Relaxed structures from a DFT study of vanadium (V, which isn't a vacancy) on Al's site in Al7BN8 (Cm)

They can include metastable forms and reference structures, such as a clean host or a free molecule. Learned potentials proposed many of the starting structures, and made any amorphous part.

A periodic cell (Al41B6N48V, charge -3, atomic moments summing to 2.4 μB), relaxed in r2SCAN:
96
Lattice="9.7657 0 0.0055 4.8829 -9.1373 0.0027 -0.0177 0 -10.5579" pbc="T T T"
Al 14.591 -9.118 -10.47
Al 5.026 -6.109 -10.525
Al 9.78 -6.101 -10.545
N 12.904 -6.123 -10.515
Al 4.891 -3.037 -10.543
N 8.014 -3.025 -10.523
Al 9.89 -3.046 -10.52
N 3.172 -0.02 -10.533
Al 5.047 -0.008 -10.547
N 5.617 -7.63 -9.754
N 10.394 -7.599 -9.654
Al 7.422 -7.656 -9.619
Al 12.314 -7.684 -9.569
Al 2.495 -4.623 -9.624
N 10.375 -4.598 -9.627
N 5.486 -4.539 -9.638
Al 7.369 -4.529 -9.635
Al 2.506 -1.496 -9.628
N 5.534 -1.546 -9.645
Al 7.443 -1.467 -9.589
N 10.406 -1.526 -9.644
V 4.64 -7.792 -7.916
Al 5.014 -1.526 -7.859
Al 9.758 -1.419 -7.873
N 8.007 -7.758 -7.784
Al 9.954 -7.595 -7.836
N 3.002 -4.607 -7.788
Al 4.925 -4.616 -7.845
N 7.892 -4.508 -7.802
Al 9.786 -4.505 -7.847
N 3.115 -1.409 -7.809
N 12.503 -7.234 -7.688
N 7.852 -1.85 -7.725
Al 7.471 -0.003 -7.116
Al 7.342 -6.159 -6.989
N 5.526 -6.081 -6.98
N 10.491 -5.977 -6.956
B 12.121 -5.989 -6.963
N 5.673 -3.086 -7.002
B 7.309 -3.115 -7.007
Al 2.47 -2.985 -6.988
N 10.392 -2.995 -7.004
N 0.996 -0.103 -6.959
B 2.509 -0.018 -7.003
N 5.588 -0.016 -6.995
N 7.855 -3.096 -5.367
N 3.051 -0.001 -5.35
Al 5.016 -9.114 -5.322
Al 4.856 -6.11 -5.306
N 12.716 -6.032 -5.34
Al 4.99 -3.063 -5.262
Al 9.752 -3.024 -5.285
Al 4.928 -0.002 -5.288
N 8.008 -0.009 -5.284
N 7.986 -6.105 -5.232
Al 9.85 -6.062 -5.23
N 3.11 -3.027 -5.243
Al 7.376 -7.602 -4.356
N 10.385 -7.621 -4.364
Al 12.268 -7.634 -4.41
Al 7.351 -4.616 -4.352
Al 2.488 -1.531 -4.361
N 5.505 -1.517 -4.366
Al 7.386 -1.51 -4.411
N 5.499 -7.595 -4.347
N 5.472 -4.6 -4.341
Al 2.481 -4.514 -4.337
N 10.364 -4.518 -4.331
N 10.375 -1.53 -4.348
N 12.81 -7.729 -2.569
Al 4.962 -7.641 -2.571
Al 9.843 -7.605 -2.588
Al 4.957 -4.559 -2.569
Al 9.839 -4.574 -2.561
Al 4.955 -1.538 -2.594
Al 9.837 -1.506 -2.576
N 7.924 -1.426 -2.576
N 7.929 -7.492 -2.505
N 7.924 -4.696 -2.504
N 3.041 -4.439 -2.495
N 3.041 -1.652 -2.513
N 5.694 -0.004 -1.781
B 7.347 -0.013 -1.773
N 5.714 -6.082 -1.741
B 7.351 -6.088 -1.7
N 10.44 -6.094 -1.717
Al 12.285 -6.119 -1.685
B 2.468 -3.054 -1.699
N 5.55 -3.041 -1.714
Al 7.394 -3.03 -1.693
N 10.594 -3.048 -1.722
N 0.654 -0.014 -1.698
Al 2.492 -0.002 -1.673
N 7.838 -0.015 -0.298
N 7.907 -6.074 -0.124
N 3.005 -3.059 -0.117

A periodic cell (Al41B6N48V, charge -1, atomic moments summing to 2.3 μB), relaxed in r2SCAN:
96
Lattice="9.7657 0 0.0055 4.8829 -9.1373 0.0027 -0.0177 0 -10.5579" pbc="T T T"
Al 5.012 -6.075 -10.554
Al 4.874 -3.041 -10.552
N 12.898 -6.089 -10.531
Al 9.893 -3.053 -10.529
N 8.015 -3.049 -10.537
N 3.144 -0.009 -10.535
Al 5.016 -0.002 -10.54
Al 9.738 -0.004 -10.514
N 5.548 -7.621 -9.751
Al 7.398 -7.646 -9.646
N 10.367 -7.59 -9.643
Al 12.261 -7.586 -9.631
Al 2.487 -4.601 -9.637
N 10.371 -4.599 -9.63
N 5.486 -4.536 -9.636
Al 7.367 -4.538 -9.642
Al 7.382 -1.555 -9.64
Al 2.497 -1.492 -9.636
N 5.499 -1.546 -9.639
N 10.392 -1.521 -9.639
V 4.847 -7.746 -7.899
Al 4.934 -4.586 -7.851
Al 9.81 -4.538 -7.853
Al 4.974 -1.514 -7.855
Al 9.802 -1.479 -7.865
N 7.93 -7.749 -7.795
Al 9.855 -7.617 -7.849
N 12.618 -7.378 -7.762
N 3.014 -4.664 -7.798
N 7.901 -4.457 -7.803
N 7.882 -1.709 -7.784
N 3.069 -1.406 -7.797
Al 12.299 -9.125 -7.014
N 5.536 -6.065 -6.971
Al 7.365 -6.112 -6.981
N 10.535 -6.053 -6.995
B 12.165 -6.067 -6.995
N 5.692 -3.052 -7.01
B 7.321 -3.054 -7.008
Al 2.482 -3.028 -6.983
N 10.405 -3.026 -7.002
B 2.487 -0.035 -6.97
N 5.557 -0.002 -6.992
N 0.921 -0.106 -6.925
N 12.732 -6.075 -5.374
N 7.862 -3.053 -5.392
N 3.02 -0.007 -5.368
Al 9.788 -9.136 -5.273
N 12.915 -9.134 -5.263
Al 4.87 -6.093 -5.276
N 3.129 -3.041 -5.252
Al 5.007 -3.046 -5.259
Al 9.761 -3.04 -5.282
N 8.007 -6.096 -5.244
Al 9.878 -6.083 -5.246
Al 0.146 -0.011 -5.237
Al 7.381 -7.59 -4.36
N 10.388 -7.632 -4.353
Al 12.269 -7.64 -4.37
N 5.492 -4.588 -4.351
Al 7.372 -4.6 -4.367
Al 2.491 -4.532 -4.362
Al 2.5 -1.555 -4.357
N 5.508 -1.5 -4.355
Al 7.388 -1.494 -4.377
N 5.499 -7.59 -4.342
N 10.375 -4.537 -4.349
N 10.385 -1.561 -4.329
Al 4.961 -7.633 -2.564
Al 9.842 -7.605 -2.578
Al 4.958 -4.551 -2.58
Al 9.841 -4.578 -2.575
Al 4.961 -1.533 -2.581
Al 9.84 -1.517 -2.561
N 12.807 -7.741 -2.521
N 7.925 -7.491 -2.513
N 7.926 -4.695 -2.52
N 3.042 -4.441 -2.516
N 3.045 -1.652 -2.514
N 7.924 -1.404 -2.529
N 5.715 -6.08 -1.752
B 7.347 -6.087 -1.718
N 10.433 -6.091 -1.717
Al 12.274 -6.096 -1.697
B 2.464 -3.052 -1.712
N 10.596 -3.053 -1.727
N 5.549 -3.042 -1.713
Al 7.389 -3.045 -1.704
N 0.659 -0.012 -1.705
Al 2.499 -0.003 -1.691
N 5.709 0.001 -1.747
B 7.342 -0.002 -1.719
N 7.854 -0.006 -0.151
N 7.886 -6.082 -0.127
N 2.995 -3.05 -0.12
Al 9.779 -6.091 0.003

A periodic cell (Al41B6N48V, charge +1, atomic moments summing to 0.9 μB), relaxed in r2SCAN:
96
Lattice="9.7657 0 0.0055 4.8829 -9.1373 0.0027 -0.0177 0 -10.5579" pbc="T T T"
Al 5.007 -6.086 -10.548
N 12.897 -6.101 -10.523
N 8.009 -3.063 -10.536
Al 9.885 -3.054 -10.53
Al 4.862 -3.043 -10.548
N 3.139 -0.01 -10.539
Al 5.012 -0.006 -10.54
N 5.543 -7.667 -9.708
Al 7.429 -7.645 -9.66
Al 12.263 -7.646 -9.732
Al 7.369 -1.572 -9.657
N 10.385 -7.588 -9.628
Al 2.473 -4.616 -9.634
N 10.366 -4.598 -9.618
N 5.465 -4.549 -9.619
Al 7.356 -4.545 -9.647
Al 2.485 -1.486 -9.641
N 5.493 -1.548 -9.632
N 10.363 -1.499 -9.628
N 12.971 -7.885 -8.042
V 4.996 -7.701 -7.895
Al 9.796 -4.527 -7.86
Al 9.805 -1.56 -7.863
Al 4.97 -1.506 -7.856
N 7.935 -7.732 -7.794
Al 9.88 -7.606 -7.843
Al 4.938 -4.568 -7.844
N 7.894 -4.47 -7.798
N 7.9 -1.743 -7.794
N 3.058 -1.378 -7.794
N 2.997 -4.666 -7.732
N 10.445 -9.126 -6.987
N 5.507 -6.097 -6.982
Al 7.377 -6.101 -6.977
N 10.611 -6.022 -6.968
N 5.688 -3.052 -7.005
B 7.328 -3.068 -7.001
Al 2.486 -2.969 -6.952
N 10.416 -3.04 -6.98
Al 7.4 -0.104 -7
N 0.893 -0.049 -6.998
B 2.513 -0.019 -6.981
B 12.086 -5.688 -6.769
N 7.879 -9.129 -5.393
N 12.712 -6.015 -5.394
N 7.853 -3.051 -5.397
Al 9.775 -9.129 -5.268
N 12.902 -9.13 -5.268
Al 4.861 -6.072 -5.256
N 7.996 -6.083 -5.251
Al 9.747 -3.037 -5.262
Al 5.006 -9.136 -5.237
Al 9.859 -6.075 -5.211
N 3.127 -3.022 -5.236
Al 5.006 -3.034 -5.246
N 5.483 -7.577 -4.366
Al 7.372 -7.577 -4.36
N 10.375 -7.625 -4.355
Al 12.244 -7.639 -4.378
N 5.484 -4.584 -4.351
Al 7.366 -4.591 -4.356
N 5.497 -1.489 -4.354
Al 7.376 -1.492 -4.368
N 10.383 -1.543 -4.354
Al 2.478 -4.475 -4.302
N 10.369 -4.527 -4.334
Al 2.498 -1.533 -4.346
Al 4.951 -7.624 -2.582
Al 9.841 -7.604 -2.571
Al 4.96 -4.551 -2.568
Al 9.828 -4.578 -2.557
Al 4.955 -1.534 -2.575
Al 9.839 -1.517 -2.58
N 12.804 -7.728 -2.543
N 7.922 -7.486 -2.52
N 7.915 -4.701 -2.517
N 3.043 -4.431 -2.493
N 3.039 -1.652 -2.508
N 7.922 -1.41 -2.539
Al 7.39 -9.136 -1.701
N 5.709 -6.09 -1.741
B 7.341 -6.091 -1.724
N 10.43 -6.091 -1.708
Al 12.271 -6.092 -1.7
B 2.453 -3.044 -1.702
N 5.542 -3.042 -1.704
Al 7.382 -3.05 -1.702
N 10.59 -3.044 -1.724
N 0.667 -0.003 -1.738
N 5.708 -0.002 -1.744
B 7.34 -0.032 -1.741
N 7.867 -0.042 -0.194
N 7.878 -6.088 -0.121
N 2.98 -3.051 -0.093
Al 9.775 -6.091 0.006
Al 9.759 -0.032 -0.032

A periodic cell (Al41B6N48V, charge +2), relaxed in r2SCAN:
96
Lattice="9.7657 0 0.0055 4.8829 -9.1373 0.0027 -0.0177 0 -10.5579" pbc="T T T"
Al -0.005 -0.002 -10.555
V 9.91 -9.136 -10.549
Al 5.007 -6.087 -10.54
N 12.891 -6.093 -10.531
Al 9.889 -3.054 -10.536
N 8.007 -3.049 -10.533
N 3.2 -0.003 -10.537
N 10.366 -7.622 -9.651
N 5.483 -1.516 -9.656
N 5.49 -7.644 -9.638
Al 7.353 -7.606 -9.618
Al 12.318 -7.582 -9.635
Al 2.482 -4.612 -9.634
N 10.366 -4.609 -9.63
N 5.483 -4.533 -9.633
Al 7.365 -4.532 -9.631
Al 7.434 -1.56 -9.637
Al 2.47 -1.536 -9.62
N 10.372 -1.497 -9.633
Al 4.941 -4.585 -7.851
N 7.915 -7.739 -7.808
Al 4.951 -7.607 -7.847
Al 9.814 -7.627 -7.804
N 12.793 -7.497 -7.801
N 3.027 -4.706 -7.798
Al 9.824 -4.556 -7.848
N 7.911 -4.439 -7.796
N 7.909 -1.647 -7.805
Al 4.933 -1.515 -7.808
Al 9.834 -1.534 -7.842
N 3.035 -1.405 -7.811
N 5.536 -6.094 -6.996
Al 7.374 -6.082 -6.976
N 10.582 -6.098 -7.023
B 12.215 -6.088 -6.99
Al 2.491 -3.061 -6.978
B 7.333 -3.057 -6.994
N 5.7 -3.043 -7.026
N 10.419 -3.047 -6.992
N 0.822 -0.001 -7.018
B 2.438 -0.004 -6.989
N 5.538 -0.002 -6.992
Al 7.381 -0.004 -6.976
N 12.736 -6.097 -5.397
N 7.853 -3.048 -5.4
N 2.974 -0.004 -5.412
Al 4.872 -6.094 -5.28
N 8.02 -6.096 -5.257
Al 9.895 -6.091 -5.256
Al 5.014 -3.051 -5.258
N 3.139 -3.047 -5.26
Al 9.753 -3.047 -5.276
Al 0.124 -0.003 -5.258
Al 4.872 -0.002 -5.271
N 8.017 -0.003 -5.257
Al 12.264 -7.653 -4.369
N 5.486 -7.591 -4.355
Al 7.363 -7.582 -4.385
N 10.381 -7.647 -4.35
N 5.492 -4.597 -4.361
Al 7.373 -4.606 -4.372
Al 2.491 -4.537 -4.374
N 10.375 -4.545 -4.359
Al 2.48 -1.562 -4.387
N 10.369 -1.55 -4.352
N 5.499 -1.494 -4.353
Al 7.383 -1.491 -4.37
Al 4.97 -7.626 -2.579
Al 9.807 -7.558 -2.607
Al 4.957 -4.565 -2.589
Al 9.839 -4.576 -2.587
Al 4.924 -1.584 -2.61
Al 9.853 -1.516 -2.576
N 12.804 -7.766 -2.503
N 7.914 -7.492 -2.526
N 7.919 -4.699 -2.518
N 3.038 -4.444 -2.521
N 3.03 -1.655 -2.529
N 7.923 -1.376 -2.504
Al 2.503 -0.004 -1.759
N 5.71 -6.089 -1.736
B 7.329 -6.08 -1.731
N 10.43 -6.095 -1.715
Al 12.272 -6.093 -1.7
B 2.446 -3.064 -1.733
N 10.591 -3.052 -1.732
N 5.547 -3.046 -1.716
Al 7.39 -3.05 -1.703
N 0.677 -0.002 -1.703
N 5.685 -0.002 -1.715
B 7.438 -0.003 -1.737
N 7.864 -6.097 -0.113
N 2.981 -3.047 -0.116
N 7.865 -0.003 -0.119
Al 9.745 -6.051 -0.026
Al 4.862 -3.09 -0.027

A periodic cell (Al41B6N48V, atomic moments summing to 1.8 μB), relaxed in r2SCAN:
96
Lattice="9.7657 0 0.0055 4.8829 -9.1373 0.0027 -0.0177 0 -10.5579" pbc="T T T"
Al 9.719 -0.002 -10.55
Al 5.009 -6.102 -10.54
N 12.899 -6.087 -10.536
N 8.016 -3.056 -10.538
Al 9.892 -3.039 -10.536
N 3.115 -0.003 -10.529
Al 7.373 -7.657 -9.644
N 5.477 -7.649 -9.637
N 10.387 -7.485 -9.577
Al 12.26 -7.55 -9.616
Al 2.482 -4.602 -9.648
N 5.486 -4.563 -9.635
N 10.37 -4.578 -9.633
Al 7.364 -4.542 -9.645
N 5.505 -1.655 -9.58
Al 7.378 -1.593 -9.619
Al 2.49 -1.486 -9.647
N 10.359 -1.491 -9.633
Al 4.955 -7.607 -7.854
Al 4.947 -4.586 -7.858
Al 9.831 -4.555 -7.856
Al 9.837 -1.535 -7.851
N 7.905 -7.742 -7.79
Al 9.816 -7.614 -7.829
N 12.805 -7.489 -7.783
N 3.029 -4.697 -7.802
N 7.913 -4.447 -7.799
N 7.921 -1.655 -7.785
Al 4.935 -1.527 -7.832
N 3.024 -1.403 -7.792
N 5.535 -6.094 -6.991
Al 7.373 -6.092 -6.978
N 10.584 -6.08 -7.003
B 12.214 -6.088 -6.987
Al 2.489 -3.051 -6.981
N 5.702 -3.06 -7.006
B 7.331 -3.056 -6.99
N 10.417 -3.047 -6.989
N 0.817 -0.001 -7.014
B 2.446 -0.004 -6.999
N 5.535 -0.002 -6.999
Al 7.377 -0.003 -6.982
N 12.744 -6.091 -5.392
N 7.861 -3.053 -5.395
N 2.978 -0.004 -5.4
Al 4.876 -6.096 -5.277
N 8.014 -6.092 -5.254
Al 9.889 -6.081 -5.256
N 3.131 -3.051 -5.256
Al 5.007 -3.061 -5.259
Al 9.759 -3.046 -5.274
Al 0.124 -0.002 -5.261
Al 4.877 -0.002 -5.28
N 8.013 -0.003 -5.256
N 5.496 -7.593 -4.36
Al 7.375 -7.587 -4.371
N 10.377 -7.631 -4.375
Al 12.258 -7.647 -4.37
N 5.493 -4.602 -4.353
Al 7.374 -4.605 -4.364
Al 2.491 -4.538 -4.367
N 10.377 -4.54 -4.35
Al 2.491 -1.556 -4.373
N 5.494 -1.51 -4.377
Al 7.376 -1.496 -4.373
N 10.379 -1.548 -4.357
Al 4.967 -7.626 -2.582
Al 9.824 -7.587 -2.605
Al 4.956 -4.563 -2.578
Al 9.838 -4.578 -2.576
Al 4.941 -1.554 -2.607
Al 9.851 -1.515 -2.579
N 12.818 -7.742 -2.528
N 7.916 -7.492 -2.525
N 7.921 -4.695 -2.521
N 3.039 -4.449 -2.523
N 3.033 -1.653 -2.528
N 7.937 -1.403 -2.53
N 5.754 -0.001 -1.877
B 7.349 -0.004 -1.791
N 5.711 -6.093 -1.74
B 7.337 -6.092 -1.717
N 10.426 -6.095 -1.715
Al 12.27 -6.099 -1.7
B 2.454 -3.052 -1.719
N 5.543 -3.046 -1.716
Al 7.387 -3.045 -1.702
N 10.593 -3.047 -1.737
N 0.651 -0.002 -1.709
Al 2.504 -0.003 -1.692
N 7.86 -6.091 -0.124
N 2.977 -3.052 -0.126
N 7.791 -0.003 -0.111
Al 9.752 -6.062 0.001
Al 4.869 -3.078 -0.001
V 5.192 -0.001 -0.006

A periodic cell (Al41B6N48V, charge -2, atomic moments summing to 1.8 μB), relaxed in r2SCAN:
96
Lattice="9.7657 0 0.0055 4.8829 -9.1373 0.0027 -0.0177 0 -10.5579" pbc="T T T"
Al 5.006 -6.107 -10.529
Al 9.756 -6.08 -10.546
N 12.897 -6.139 -10.512
Al 4.872 -3.061 -10.549
N 8.014 -3.003 -10.514
Al 9.888 -3.034 -10.525
N 3.153 -0.003 -10.524
Al 9.644 -0.002 -10.471
Al 7.396 -7.66 -9.637
N 5.516 -7.627 -9.642
N 10.415 -7.496 -9.576
Al 2.485 -4.629 -9.639
N 5.486 -4.56 -9.634
N 10.369 -4.581 -9.632
Al 7.368 -4.512 -9.635
N 5.532 -1.645 -9.58
Al 2.513 -1.484 -9.639
N 10.397 -1.514 -9.637
Al 12.331 -7.698 -9.532
Al 7.448 -1.444 -9.534
Al 4.867 -7.664 -7.882
Al 4.93 -4.608 -7.853
Al 9.814 -4.534 -7.851
Al 9.747 -1.478 -7.878
N 7.932 -7.757 -7.78
Al 9.855 -7.606 -7.828
N 3.019 -4.625 -7.798
N 7.905 -4.519 -7.795
Al 4.974 -1.535 -7.83
N 3.051 -1.388 -7.782
N 12.753 -7.279 -7.677
N 7.867 -1.864 -7.68
Al 7.455 -0.002 -7.175
N 5.518 -6.131 -6.998
Al 7.357 -6.135 -6.978
N 10.556 -6.035 -6.986
B 12.21 -6.019 -6.962
N 5.674 -3.106 -6.987
B 7.325 -3.124 -6.963
Al 2.472 -3.009 -6.98
N 10.399 -3.01 -6.995
N 0.851 -0.003 -7.001
B 2.465 -0.004 -7.006
N 5.573 -0.001 -7.015
N 12.739 -6.038 -5.358
N 7.855 -3.104 -5.361
N 3.003 -0.003 -5.387
Al 4.868 -6.103 -5.279
Al 9.869 -6.066 -5.257
Al 4.986 -3.076 -5.258
Al 9.749 -3.04 -5.277
Al 0.117 -0.002 -5.277
Al 4.905 -0.002 -5.307
N 8.012 -0.002 -5.335
N 7.994 -6.101 -5.238
N 3.11 -3.043 -5.241
N 5.498 -7.602 -4.355
Al 7.373 -7.601 -4.363
N 10.375 -7.621 -4.397
Al 12.26 -7.639 -4.436
Al 2.489 -1.543 -4.367
N 5.492 -1.52 -4.399
Al 7.378 -1.503 -4.438
N 10.38 -1.54 -4.353
N 5.483 -4.61 -4.338
Al 7.364 -4.616 -4.335
Al 2.481 -4.527 -4.337
N 10.366 -4.532 -4.336
N 12.814 -7.723 -2.607
Al 4.958 -7.635 -2.576
Al 9.817 -7.589 -2.626
Al 4.952 -4.563 -2.564
Al 9.834 -4.577 -2.561
Al 4.934 -1.553 -2.628
Al 9.842 -1.506 -2.574
N 7.933 -1.421 -2.609
N 7.911 -7.493 -2.519
N 7.918 -4.694 -2.494
N 3.036 -4.449 -2.497
N 3.027 -1.652 -2.523
N 5.726 -0.001 -1.944
B 7.343 -0.004 -1.874
N 5.708 -6.091 -1.733
B 7.34 -6.084 -1.694
N 10.427 -6.104 -1.717
Al 12.276 -6.133 -1.686
B 2.458 -3.061 -1.697
N 5.544 -3.037 -1.719
Al 7.392 -3.011 -1.688
N 10.59 -3.049 -1.729
N 0.634 -0.002 -1.673
Al 2.495 -0.004 -1.665
N 7.734 -0.002 -0.356
N 7.877 -6.078 -0.122
N 2.994 -3.065 -0.125
V 5.289 -0.003 -0.03

A periodic cell (Al41B6N48V, charge -2, atomic moments summing to 2.8 μB), relaxed in r2SCAN:
96
Lattice="9.7657 0 0.0055 4.8829 -9.1373 0.0027 -0.0177 0 -10.5579" pbc="T T T"
Al 4.867 -3.061 -10.554
Al 5.003 -6.109 -10.539
N 12.897 -6.11 -10.53
N 8.011 -3.032 -10.532
Al 9.883 -3.036 -10.535
N 3.06 -0.007 -10.5
Al 9.684 -0.002 -10.509
Al 7.376 -7.656 -9.635
N 5.488 -7.632 -9.637
Al 12.272 -7.615 -9.587
Al 2.476 -4.615 -9.649
N 5.485 -4.577 -9.642
N 10.363 -4.568 -9.641
Al 7.362 -4.531 -9.646
N 5.521 -1.704 -9.552
Al 2.49 -1.492 -9.635
Al 7.386 -1.526 -9.59
N 10.367 -1.511 -9.633
N 10.413 -7.431 -9.54
Al 4.895 -7.646 -7.872
Al 4.938 -4.599 -7.864
Al 9.821 -4.543 -7.862
Al 9.775 -1.496 -7.87
N 7.918 -7.751 -7.776
Al 9.841 -7.602 -7.826
N 3.021 -4.652 -7.803
N 7.906 -4.492 -7.8
Al 4.958 -1.538 -7.833
N 3.037 -1.395 -7.778
N 12.767 -7.358 -7.718
N 7.88 -1.784 -7.723
Al 7.42 -0.002 -7.084
N 5.521 -6.119 -7
Al 7.361 -6.117 -6.978
B 12.206 -6.051 -6.975
N 10.568 -6.043 -6.982
N 5.685 -3.096 -6.986
B 7.321 -3.092 -6.977
Al 2.476 -3.026 -6.98
N 10.402 -3.022 -6.997
N 0.838 -0.003 -7.001
B 2.46 -0.004 -6.998
N 5.557 -0.002 -7.003
N 12.744 -6.061 -5.37
N 7.861 -3.081 -5.376
N 3.001 -0.003 -5.387
Al 4.873 -6.104 -5.281
Al 9.877 -6.069 -5.25
Al 4.994 -3.073 -5.254
Al 9.756 -3.038 -5.278
Al 0.124 -0.001 -5.266
Al 4.902 0 -5.285
N 8.012 -0.002 -5.296
N 8.002 -6.093 -5.246
N 3.119 -3.049 -5.249
N 5.509 -7.598 -4.361
Al 7.388 -7.595 -4.361
N 10.37 -7.614 -4.381
Al 12.252 -7.64 -4.398
Al 2.503 -1.547 -4.364
N 5.49 -1.526 -4.392
Al 7.372 -1.502 -4.403
N 10.391 -1.542 -4.359
N 5.49 -4.612 -4.347
Al 7.37 -4.611 -4.348
Al 2.487 -4.532 -4.349
N 10.373 -4.528 -4.344
N 12.838 -7.714 -2.578
Al 4.972 -7.629 -2.582
Al 9.838 -7.608 -2.574
Al 4.957 -4.564 -2.572
Al 9.839 -4.576 -2.57
Al 4.956 -1.537 -2.593
Al 9.855 -1.511 -2.579
N 7.957 -1.432 -2.582
N 7.915 -7.493 -2.519
N 7.925 -4.699 -2.509
N 3.044 -4.443 -2.513
N 3.035 -1.649 -2.521
N 5.799 -0.006 -2.006
B 7.337 -0.005 -1.839
N 5.714 -6.093 -1.739
B 7.344 -6.095 -1.704
N 10.439 -6.083 -1.724
Al 12.279 -6.112 -1.7
N 5.552 -3.052 -1.723
B 2.461 -3.05 -1.705
Al 7.394 -3.031 -1.702
N 10.596 -3.045 -1.736
N 0.643 -0.001 -1.694
Al 2.505 -0.002 -1.66
N 7.774 -0.004 -0.245
N 7.867 -6.085 -0.124
N 2.984 -3.061 -0.126
V 10.072 -9.131 -0.029
Al 9.769 -6.092 0.002

A periodic cell (Al41B6N48V, charge -4, atomic moments summing to 1.8 μB), relaxed in r2SCAN:
96
Lattice="9.7657 0 0.0055 4.8829 -9.1373 0.0027 -0.0177 0 -10.5579" pbc="T T T"
Al 4.862 -3.056 -10.55
N 12.875 -6.154 -10.492
Al 4.981 -6.094 -10.525
Al 9.746 -6.085 -10.548
N 7.991 -2.988 -10.495
Al 9.863 -3.049 -10.523
Al 9.682 -0.002 -10.524
Al 7.398 -7.655 -9.707
N 5.507 -7.627 -9.661
Al 2.514 -1.488 -9.71
N 10.387 -1.515 -9.657
N 10.417 -7.499 -9.573
Al 2.474 -4.645 -9.61
N 5.474 -4.555 -9.617
N 10.357 -4.587 -9.615
Al 7.357 -4.497 -9.606
N 5.534 -1.642 -9.577
Al 12.329 -7.725 -9.519
Al 7.445 -1.417 -9.523
Al 4.871 -7.654 -7.893
N 7.926 -7.738 -7.862
Al 9.751 -1.487 -7.89
N 3.045 -1.407 -7.865
Al 9.846 -7.614 -7.829
N 3.017 -4.626 -7.769
Al 4.928 -4.603 -7.837
N 7.903 -4.517 -7.766
Al 9.812 -4.539 -7.835
Al 4.965 -1.527 -7.831
N 12.759 -7.276 -7.667
N 7.874 -1.867 -7.672
Al 7.441 -0.003 -7.166
N 0.822 -0.002 -7.05
B 2.468 -0.003 -7.086
Al 7.367 -6.163 -6.963
N 5.524 -6.131 -6.997
N 10.556 -6.039 -6.978
N 5.673 -3.103 -6.979
Al 2.483 -2.98 -6.967
N 10.406 -3.01 -6.995
N 5.559 -0.001 -6.99
B 12.223 -6.015 -6.943
B 7.339 -3.128 -6.945
N 2.969 -0.003 -5.617
N 12.756 -6.029 -5.351
N 7.872 -3.114 -5.354
Al 4.893 -6.113 -5.266
Al 9.775 -3.03 -5.263
Al 0.148 -0.002 -5.287
Al 4.841 -0.002 -5.254
N 8.028 -0.003 -5.336
N 7.992 -6.148 -5.213
Al 9.865 -6.072 -5.245
Al 4.982 -3.069 -5.246
N 3.109 -2.995 -5.217
N 5.527 -7.609 -4.361
N 10.4 -7.608 -4.401
Al 12.272 -7.64 -4.425
N 5.516 -1.534 -4.402
Al 7.389 -1.503 -4.428
N 10.408 -1.533 -4.359
Al 7.447 -7.745 -4.278
N 5.484 -4.608 -4.333
Al 7.37 -4.639 -4.322
Al 2.488 -4.503 -4.324
N 10.368 -4.534 -4.33
Al 2.563 -1.398 -4.282
Al 4.835 -1.48 -2.65
Al 9.719 -7.663 -2.649
N 12.846 -7.734 -2.603
Al 5.002 -7.621 -2.58
Al 9.814 -4.605 -2.552
Al 4.932 -4.538 -2.556
Al 9.886 -1.521 -2.578
N 7.965 -1.411 -2.605
N 7.905 -4.618 -2.485
N 3.024 -4.525 -2.487
N 7.851 -7.264 -2.412
N 2.966 -1.879 -2.417
Al 2.577 -0.003 -1.876
N 5.782 -0.003 -1.924
B 7.378 -0.003 -1.876
Al 12.257 -6.177 -1.683
N 10.404 -6.149 -1.724
N 5.674 -6.043 -1.711
B 7.331 -6.008 -1.672
B 2.447 -3.135 -1.674
N 10.558 -3.099 -1.707
N 5.521 -2.994 -1.726
Al 7.373 -2.966 -1.686
N 0.677 -0.002 -1.703
N 7.776 -0.002 -0.356
N 7.869 -6.024 -0.08
N 2.985 -3.118 -0.084
N 3.165 -0.003 -0.063
V 5.282 -0.002 -0.043
